Relaxed structures: amorphous Ca0.5La0.5O0.76N0.33 on 4H-SiC

The learned potential PET-MAD made the insulator by melting and quenching. DFT then relaxed each cell, the stacks only partly.

A periodic stack with two interfaces, and hydrogen caps where the channel is cut (C120Ca23H24La23N19O41Si120), relaxed in r2SCAN:
370
Lattice="9.2284 5.328 0 -9.2284 5.328 0 0 0 51.4186" pbc="T T T"
Si 4.682 2.719 0.025
Si 5.948 5.449 0.147
Si 3.267 5.453 0.15
Si 4.593 7.755 0.182
C 0.001 1.837 0.46
C -4.63 4.345 0.508
C 1.611 4.485 0.512
C 7.606 4.468 0.481
C -6.104 7.068 0.517
C 1.487 9.763 0.527
C -1.558 4.458 0.593
C -3.065 7.092 0.607
C -0.016 7.08 0.596
C -3.043 1.793 0.811
C 4.606 4.396 0.798
C 3.017 7.13 0.816
Si 0.003 1.788 2.439
Si -4.62 4.413 2.479
Si -1.541 4.447 2.488
Si 7.67 4.447 2.466
Si 1.557 4.454 2.481
Si -6.146 7.089 2.463
Si -3.068 7.098 2.498
Si -0.007 7.098 2.486
Si 1.527 9.771 2.451
Si -3.062 1.781 2.615
Si 4.613 4.426 2.61
Si 3.06 7.112 2.616
C -1.538 0.888 3.142
C 1.538 0.888 3.142
C -6.152 3.552 3.142
C -3.076 3.552 3.142
C 0 3.552 3.142
C 3.076 3.552 3.142
C 6.152 3.552 3.142
C -4.614 6.216 3.142
C -1.538 6.216 3.142
C 1.538 6.216 3.142
C 4.614 6.216 3.142
C 0 8.88 3.142
Si -1.538 0.888 5.036
Si 1.538 0.888 5.036
Si -6.152 3.552 5.036
Si -3.076 3.552 5.036
Si 0 3.552 5.036
Si 3.076 3.552 5.036
Si 6.152 3.552 5.036
Si -4.614 6.216 5.036
Si -1.538 6.216 5.036
Si 1.538 6.216 5.036
Si 4.614 6.216 5.036
Si 0 8.88 5.036
C -3.076 1.776 5.666
C 0 1.776 5.666
C 3.076 1.776 5.666
C -7.69 4.44 5.666
C -4.614 4.44 5.666
C -1.538 4.44 5.666
C 1.538 4.44 5.666
C 4.614 4.44 5.666
C 7.69 4.44 5.666
C -3.076 7.104 5.666
C 0 7.104 5.666
C 3.076 7.104 5.666
Si -3.076 1.776 7.554
Si 0 1.776 7.554
Si 3.076 1.776 7.554
Si -7.69 4.44 7.554
Si -4.614 4.44 7.554
Si -1.538 4.44 7.554
Si 1.538 4.44 7.554
Si 4.614 4.44 7.554
Si 7.69 4.44 7.554
Si -3.076 7.104 7.554
Si 0 7.104 7.554
Si 3.076 7.104 7.554
C 0 0 8.178
C -4.614 2.664 8.178
C -1.538 2.664 8.178
C 1.538 2.664 8.178
C 4.614 2.664 8.178
C -6.152 5.328 8.178
C -3.076 5.328 8.178
C 0 5.328 8.178
C 3.076 5.328 8.178
C 6.152 5.328 8.178
C -1.538 7.992 8.178
C 1.538 7.992 8.178
Si 0 0 10.071
Si -4.614 2.664 10.071
Si -1.538 2.664 10.071
Si 1.538 2.664 10.071
Si 4.614 2.664 10.071
Si -6.152 5.328 10.071
Si -3.076 5.328 10.071
Si 0 5.328 10.071
Si 3.076 5.328 10.071
Si 6.152 5.328 10.071
Si -1.538 7.992 10.071
Si 1.538 7.992 10.071
C -3.076 1.776 10.702
C 0 1.776 10.702
C 3.076 1.776 10.702
C -7.69 4.44 10.702
C -4.614 4.44 10.702
C -1.538 4.44 10.702
C 1.538 4.44 10.702
C 4.614 4.44 10.702
C 7.69 4.44 10.702
C -3.076 7.104 10.702
C 0 7.104 10.702
C 3.076 7.104 10.702
H -3.076 1.776 11.772
H 0 1.776 11.772
H 3.076 1.776 11.772
H -7.69 4.44 11.772
H -4.614 4.44 11.772
H -1.538 4.44 11.772
H 1.538 4.44 11.772
H 4.614 4.44 11.772
H 7.69 4.44 11.772
H -3.076 7.104 11.772
H 0 7.104 11.772
H 3.076 7.104 11.772
H -3.076 1.776 15.632
H 0 1.776 15.632
H 3.076 1.776 15.632
H -7.69 4.44 15.632
H -4.614 4.44 15.632
H -1.538 4.44 15.632
H 1.538 4.44 15.632
H 4.614 4.44 15.632
H 7.69 4.44 15.632
H -3.076 7.104 15.632
H 0 7.104 15.632
H 3.076 7.104 15.632
C -3.076 1.776 16.702
C 0 1.776 16.702
C 3.076 1.776 16.702
C -7.69 4.44 16.702
C -4.614 4.44 16.702
C -1.538 4.44 16.702
C 1.538 4.44 16.702
C 4.614 4.44 16.702
C 7.69 4.44 16.702
C -3.076 7.104 16.702
C 0 7.104 16.702
C 3.076 7.104 16.702
Si 0 0 17.333
Si -4.614 2.664 17.333
Si -1.538 2.664 17.333
Si 1.538 2.664 17.333
Si 4.614 2.664 17.333
Si -6.152 5.328 17.333
Si -3.076 5.328 17.333
Si 0 5.328 17.333
Si 3.076 5.328 17.333
Si 6.152 5.328 17.333
Si -1.538 7.992 17.333
Si 1.538 7.992 17.333
C 0 0 19.227
C -4.614 2.664 19.227
C -1.538 2.664 19.227
C 1.538 2.664 19.227
C 4.614 2.664 19.227
C -6.152 5.328 19.227
C -3.076 5.328 19.227
C 0 5.328 19.227
C 3.076 5.328 19.227
C 6.152 5.328 19.227
C -1.538 7.992 19.227
C 1.538 7.992 19.227
Si -3.076 1.776 19.85
Si 0 1.776 19.85
Si 3.076 1.776 19.85
Si -7.69 4.44 19.85
Si -4.614 4.44 19.85
Si -1.538 4.44 19.85
Si 1.538 4.44 19.85
Si 4.614 4.44 19.85
Si 7.69 4.44 19.85
Si -3.076 7.104 19.85
Si 0 7.104 19.85
Si 3.076 7.104 19.85
C -3.076 1.776 21.738
C 0 1.776 21.738
C 3.076 1.776 21.738
C -7.69 4.44 21.738
C -4.614 4.44 21.738
C -1.538 4.44 21.738
C 1.538 4.44 21.738
C 4.614 4.44 21.738
C 7.69 4.44 21.738
C -3.076 7.104 21.738
C 0 7.104 21.738
C 3.076 7.104 21.738
Si -1.538 0.888 22.369
Si 1.538 0.888 22.369
Si -6.152 3.552 22.369
Si -3.076 3.552 22.369
Si 0 3.552 22.369
Si 3.076 3.552 22.369
Si 6.152 3.552 22.369
Si -4.614 6.216 22.369
Si -1.538 6.216 22.369
Si 1.538 6.216 22.369
Si 4.614 6.216 22.369
Si 0 8.88 22.369
C -1.538 0.888 24.262
C 1.538 0.888 24.262
C -6.152 3.552 24.262
C -3.076 3.552 24.262
C 0 3.552 24.262
C 3.076 3.552 24.262
C 6.152 3.552 24.262
C -4.614 6.216 24.262
C -1.538 6.216 24.262
C 1.538 6.216 24.262
C 4.614 6.216 24.262
C 0 8.88 24.262
Si -3.079 1.78 24.894
Si 0.007 1.776 24.885
Si -4.61 4.432 24.883
Si -1.541 4.442 24.898
Si 1.533 4.442 24.896
Si 4.616 4.443 24.908
Si 7.697 4.445 24.917
Si -6.136 7.107 24.905
Si -3.074 7.104 24.918
Si 0 7.098 24.907
Si 3.068 7.103 24.888
Si 1.533 9.767 24.884
C -3.08 1.789 26.79
C 0.032 1.784 26.76
C -4.612 4.409 26.759
C -1.558 4.431 26.781
C 1.531 4.432 26.782
C 4.624 4.467 26.812
C 7.715 4.46 26.831
C -6.096 7.102 26.812
C -3.054 7.101 26.83
C 0 7.084 26.795
C 3.042 7.094 26.766
C 1.536 9.767 26.754
Si -6.143 5.288 27.335
Si -1.508 2.652 27.364
Si 1.58 2.658 27.363
Si -3.103 5.305 27.425
Si 3.049 5.329 27.397
Si 6.17 5.363 27.421
Si -1.503 7.998 27.43
Si 1.512 8.006 27.409
Si 4.561 7.959 27.398
Si 0.063 0.04 27.466
Si 4.688 2.715 27.516
Si -0.029 5.294 27.472
O -1.442 2.595 29.009
O 1.686 2.628 29.015
O -6.115 5.177 28.97
O 4.42 7.884 29.044
O 1.478 8.052 29.048
O 0.17 0.136 29.087
O -3.193 5.228 29.087
O 2.982 5.347 29.051
O 6.196 5.458 29.084
O -1.436 8.031 29.077
N -0.12 5.187 29.187
N 4.775 2.857 29.255
Ca -3.129 3.262 30.091
Ca 7.883 4.554 30.173
Ca -1.766 6.326 30.255
Ca 1.448 6.332 30.287
La -5.852 6.94 30.262
Ca 2.948 8.889 30.381
La 0.139 3.371 30.478
La 4.573 4.942 30.581
O -1.905 3.209 31.972
O 3.199 6.766 31.993
O 2.97 3.369 32.132
O 0.096 5.46 32.139
O -5.692 4.816 32.382
O 6.605 4.889 32.389
La -1.658 1.434 33.309
La 1.987 5.18 33.432
La -6.36 6.626 33.612
Ca 4.122 8.184 33.572
O 0.582 1.688 33.743
Ca -1.584 4.795 33.655
O -2.908 2.915 34.6
La 5.814 3.84 34.676
N -2.938 7.039 35.074
O 3.479 3.449 35.322
N 0.426 4.811 35.286
N 3.504 7.178 35.678
O -6.659 5.913 35.815
La 0.798 2.61 36.026
Ca -1.019 6.407 36.249
O 6.598 5.097 36.592
Ca 2.646 5.159 36.645
Ca -4.849 6.947 36.634
La -3.54 2.18 36.698
Ca -6.605 3.815 36.704
O -0.994 2.043 37.448
O 1.698 3.563 38.107
N -4.589 3.876 38.289
O -1.364 5.716 38.287
O 0.883 9.015 38.281
La 8.316 5.233 38.379
Ca -0.36 3.718 38.942
O -4.778 7.063 38.873
La -3.37 5.515 39.43
Ca 0.06 7.075 39.525
Ca 2.408 2.11 39.705
Ca 2.786 8.845 39.793
O -0.082 1.3 40.184
O 1.954 7.019 40.808
N -1.428 8.284 40.839
O -0.411 4.795 41
O 3.127 3.024 41.602
La 5.779 3.764 41.716
O -6.595 4.731 41.689
Ca 1.916 4.941 41.844
La -1.522 2.314 41.893
Ca -0.03 9.9 41.947
La -1.081 6.646 42.53
N 7.175 5.602 42.691
Ca -5.634 6.489 42.713
Ca 2.393 7.945 42.825
N -3.366 7.097 42.982
O 0.31 8.235 43.518
O -0.912 3.102 43.833
N 2.429 5.891 43.989
La 1.129 3.501 45.287
La 7.729 6.051 45.336
La -2.457 4.39 45.464
Ca 0.833 6.935 45.471
La -3.652 7.962 45.536
La 4.064 5.9 45.738
O 3.475 3.64 46.215
N 0.436 1.557 46.324
O -3.248 2.366 46.349
N -0.376 5.06 46.264
N 6.8 4.269 46.498
N -3.641 5.977 46.758
O 2.533 6.975 46.918
Ca -1.594 6.094 48.409
La -5.362 6.965 48.422
La 1.302 9.328 48.416
La -0.169 2.257 48.591
La -4.085 3.321 48.686
Ca 2.002 5.657 48.782
Ca 6.798 4.433 48.861
N -6.122 5.114 49.493
N 9.025 5.382 49.512
O 1.852 2.813 49.648
N -2.185 2.682 49.699
O -0.009 5.137 49.703
O -3.25 5.388 49.721
N 1.775 7.658 49.735
O -1.481 7.926 49.687
O 4.873 3.073 49.833
N 4.592 6.224 50.325
Si -6.173 5.237 51.232
Si 9.164 5.358 51.228
Si 1.64 2.704 51.306
Si -0.008 5.303 51.341
Si -1.528 7.963 51.33
Si -1.671 2.701 51.361
Si -3.108 5.327 51.364
Si 1.543 7.929 51.389
